Relaxed structures: P-3m1 Ag2F(01-11) on Fm-3m CaO(100)

5 cells of Ag2F(01-11) on 8 of CaO(100), with [10-1-1] along [01-3]; the film is strained by +2.1% and −3.2% in the plane and +1.7% along its normal. The learned potential PET-MAD placed the film on the substrate, for up to three pairs of terminations. DFT then relaxed up to 6 Å on each side of the interface, with the rest of the substrate held and the rest of the film rigid, and the same atoms of each slab alone.

The interface (50 Ag, 64 Ca, 25 F and 64 O atoms), relaxed in r2SCAN+rVV10:
203
Lattice="3.3892 6.7783 0 -10.1675 6.7783 0 0 0 43.2" pbc="T T F"
Ca -1.694 1.692 7.015
O -3.39 3.386 7.046
O -0.001 3.386 7.046
Ca -5.083 5.081 7.015
Ca -1.694 5.081 7.015
Ca 1.696 5.081 7.015
O -6.779 6.775 7.046
O -3.39 6.775 7.046
O -0.001 6.775 7.046
O 3.389 6.775 7.046
Ca -8.472 8.47 7.015
Ca -5.083 8.47 7.015
Ca -1.694 8.47 7.015
O -6.779 10.165 7.046
O -3.39 10.165 7.046
Ca -5.083 11.859 7.015
Ca 0.001 -0.001 9.381
O -1.695 1.694 9.391
Ca -3.389 3.388 9.381
Ca 0.001 3.388 9.381
O -5.085 5.084 9.391
O -1.695 5.084 9.391
O 1.694 5.084 9.391
Ca -6.778 6.777 9.381
Ca -3.388 6.777 9.381
Ca 0.001 6.777 9.381
O -8.474 8.473 9.391
O -5.085 8.473 9.391
O -1.695 8.473 9.391
Ca -6.778 10.166 9.381
Ca -3.388 10.166 9.381
O -5.085 11.862 9.391
O 0 0 11.773
Ca -1.695 1.695 11.773
O -3.389 3.389 11.773
O 0 3.389 11.773
Ca -5.084 5.084 11.773
Ca -1.695 5.084 11.773
Ca 1.695 5.084 11.773
O -6.778 6.778 11.773
O -3.389 6.778 11.773
O 0 6.778 11.773
Ca -8.473 8.473 11.773
Ca -5.084 8.473 11.773
Ca -1.695 8.473 11.773
O -6.778 10.168 11.773
O -3.389 10.168 11.773
Ca -5.084 11.862 11.773
Ca 0 0 14.17
O -1.695 1.695 14.17
Ca -3.389 3.389 14.17
Ca 0 3.389 14.17
O -5.084 5.084 14.17
O -1.695 5.084 14.17
O 1.695 5.084 14.17
Ca -6.778 6.778 14.17
Ca -3.389 6.778 14.17
Ca 0 6.778 14.17
O -8.473 8.473 14.17
O -5.084 8.473 14.17
O -1.695 8.473 14.17
Ca -6.778 10.168 14.17
Ca -3.389 10.168 14.17
O -5.084 11.862 14.17
O 0 0 16.566
Ca -1.695 1.695 16.566
O -3.389 3.389 16.566
O 0 3.389 16.566
Ca -5.084 5.084 16.566
Ca -1.695 5.084 16.566
Ca 1.695 5.084 16.566
O -6.778 6.778 16.566
O -3.389 6.778 16.566
O 0 6.778 16.566
Ca -8.473 8.473 16.566
Ca -5.084 8.473 16.566
Ca -1.695 8.473 16.566
O -6.778 10.168 16.566
O -3.389 10.168 16.566
Ca -5.084 11.862 16.566
Ca 0 0 18.963
O -1.695 1.695 18.963
Ca -3.389 3.389 18.963
Ca 0 3.389 18.963
O -5.084 5.084 18.963
O -1.695 5.084 18.963
O 1.695 5.084 18.963
Ca -6.778 6.778 18.963
Ca -3.389 6.778 18.963
Ca 0 6.778 18.963
O -8.473 8.473 18.963
O -5.084 8.473 18.963
O -1.695 8.473 18.963
Ca -6.778 10.168 18.963
Ca -3.389 10.168 18.963
O -5.084 11.862 18.963
O -3.373 3.381 21.33
Ca -1.68 5.08 21.342
Ca -8.474 8.47 21.334
Ca -1.702 8.478 21.339
O -6.784 10.172 21.323
Ca -5.079 11.863 21.344
O -0.015 0.017 21.357
Ca -1.682 1.679 21.358
O -0.002 3.397 21.364
Ca -5.105 5.079 21.354
Ca 1.693 5.106 21.361
O -6.765 6.774 21.385
O -3.396 6.778 21.367
O 0.01 6.772 21.364
Ca -5.076 8.482 21.368
O -3.391 10.168 21.367
Ca -3.39 3.37 23.627
O -8.423 8.528 23.616
O -1.643 8.468 23.623
Ca -6.79 10.172 23.628
O -5.197 11.856 23.617
O -1.737 5.024 23.688
O -5.043 5.08 23.703
Ca -3.37 6.786 23.693
O -1.671 1.678 23.823
Ca 0.032 3.396 23.777
O 1.689 5.135 23.787
Ca -6.827 6.743 23.797
Ca -10.097 6.818 23.789
Ca -0.062 6.77 23.798
O -5.081 8.486 23.767
Ca -3.368 10.19 23.896
F -7.084 4.974 25.774
F -0.68 6.495 26.012
F -9.246 7.238 26.021
F -2.915 9.192 26.023
F 0.1 3.479 26.054
Ag -1.396 1.538 26.178
Ag -2.082 4.469 26.212
Ag -4.793 4.717 26.177
Ag 1.531 5.495 26.194
Ag -5.212 9.025 26.182
Ag -6.001 11.651 26.237
Ag -0.641 8.835 26.31
Ag -7.916 9.384 26.395
Ag -3.393 6.942 26.693
Ag -6.593 6.879 26.83
Ag -9.97 7.056 28.464
Ag -0.999 2.977 28.644
Ag -3.674 3.468 28.643
F -6.019 4.016 28.597
F 0.123 5.161 28.593
Ag 0.915 7.403 28.613
F -1.381 7.994 28.573
F -8.853 9.203 28.724
Ag -4.992 11.123 28.742
Ag -7.744 11.377 28.678
Ag -2.147 5.71 28.802
F -7.658 6.588 28.832
Ag -3.657 8.626 28.796
Ag -6.404 8.796 28.789
Ag -4.916 6.127 28.864
Ag 0.545 2.068 31.056
Ag -2.229 2.443 31.148
F 1.532 4.29 31.107
Ag -0.811 4.779 31.056
Ag -3.585 5.154 31.148
F -5.925 5.646 31.107
Ag -8.267 6.135 31.056
Ag 2.515 6.51 31.148
F 0.176 7.001 31.107
Ag -2.166 7.491 31.056
Ag -4.941 7.866 31.148
F -7.28 8.357 31.107
F -1.18 9.713 31.107
Ag -3.522 10.202 31.056
Ag -6.296 10.577 31.148
Ag 0.675 3.864 33.448
Ag -6.781 5.22 33.448
Ag -0.681 6.575 33.448
Ag -8.137 7.931 33.448
Ag -2.036 9.287 33.448
Ag -0.731 1.47 33.506
Ag -2.087 4.181 33.506
F -4.407 4.713 33.482
F 1.693 6.069 33.482
Ag -3.443 6.893 33.506
F -5.763 7.425 33.482
F 0.337 8.78 33.482
Ag -4.798 9.604 33.506
F -7.119 10.136 33.482
Ag -6.154 12.315 33.506
Ag -0.711 3.172 35.849
Ag -5.372 4.234 35.81
Ag 0.728 5.59 35.81
Ag -2.067 5.883 35.849
Ag -6.728 6.945 35.81
Ag -9.523 7.239 35.849
Ag -0.627 8.301 35.81
Ag -3.422 8.595 35.849
Ag -8.084 9.657 35.81
Ag -4.778 11.306 35.849
F -3.048 3.703 36.126
F -4.404 6.414 36.126
F 1.697 7.77 36.126
F -5.76 9.126 36.126
F -7.115 11.837 36.126

The strained slab of P-3m1 Ag2F(01-11) alone (50 Ag and 25 F atoms), relaxed in r2SCAN+rVV10:
75
Lattice="3.3892 6.7783 0 -10.1675 6.7783 0 0 0 24" pbc="T T F"
F 0.02 3.521 7.039
F -1.334 6.232 7.038
F -8.792 7.588 7.037
F -2.695 8.942 7.042
F -4.044 11.656 7.037
Ag -0.972 1.323 7.262
Ag -2.328 4.035 7.261
Ag -5.113 4.338 7.317
Ag 0.988 5.696 7.317
Ag -3.683 6.742 7.261
Ag -6.468 7.054 7.318
Ag -0.369 8.408 7.318
Ag -5.041 9.461 7.261
Ag -7.826 9.763 7.316
Ag -6.393 12.168 7.262
Ag -0.938 3.032 9.596
F 0.035 5.221 9.642
Ag -2.294 5.743 9.596
F -7.421 6.577 9.642
Ag -9.75 7.099 9.596
F -1.32 7.932 9.643
Ag -3.65 8.453 9.594
F -8.776 9.288 9.642
F -2.676 10.643 9.643
Ag -5.005 11.166 9.597
Ag -3.69 3.361 9.657
Ag -5.047 6.072 9.656
Ag 1.055 7.428 9.657
Ag -6.401 8.784 9.656
Ag -7.757 11.495 9.656
Ag 0.549 2.057 11.959
F 1.535 4.279 12.01
Ag -0.807 4.768 11.959
F -5.921 5.634 12.01
Ag -8.263 6.124 11.959
F 0.18 6.99 12.01
Ag -2.162 7.479 11.959
F -7.276 8.346 12.01
F -1.176 9.701 12.01
Ag -3.518 10.191 11.959
Ag -2.226 2.432 12.05
Ag -3.581 5.143 12.05
Ag 2.519 6.499 12.05
Ag -4.937 7.854 12.05
Ag -6.293 10.566 12.05
Ag -0.728 1.459 14.409
Ag 0.679 3.853 14.351
Ag -2.083 4.17 14.409
F -4.404 4.702 14.384
Ag -6.777 5.209 14.351
F 1.697 6.058 14.384
Ag -0.677 6.564 14.351
Ag -3.439 6.881 14.409
F -5.759 7.413 14.384
Ag -8.133 7.92 14.351
F 0.341 8.769 14.384
Ag -2.033 9.276 14.351
Ag -4.795 9.593 14.409
F -7.115 10.125 14.384
Ag -6.15 12.304 14.409
Ag -5.368 4.223 16.713
Ag 0.732 5.578 16.713
Ag -6.724 6.934 16.713
Ag -0.623 8.29 16.713
Ag -8.08 9.645 16.713
Ag -0.707 3.161 16.752
Ag -2.063 5.872 16.752
Ag -9.519 7.228 16.752
Ag -3.419 8.583 16.752
Ag -4.774 11.295 16.752
F -3.045 3.692 17.028
F -4.4 6.403 17.028
F 1.7 7.759 17.028
F -5.756 9.114 17.028
F -7.112 11.826 17.028
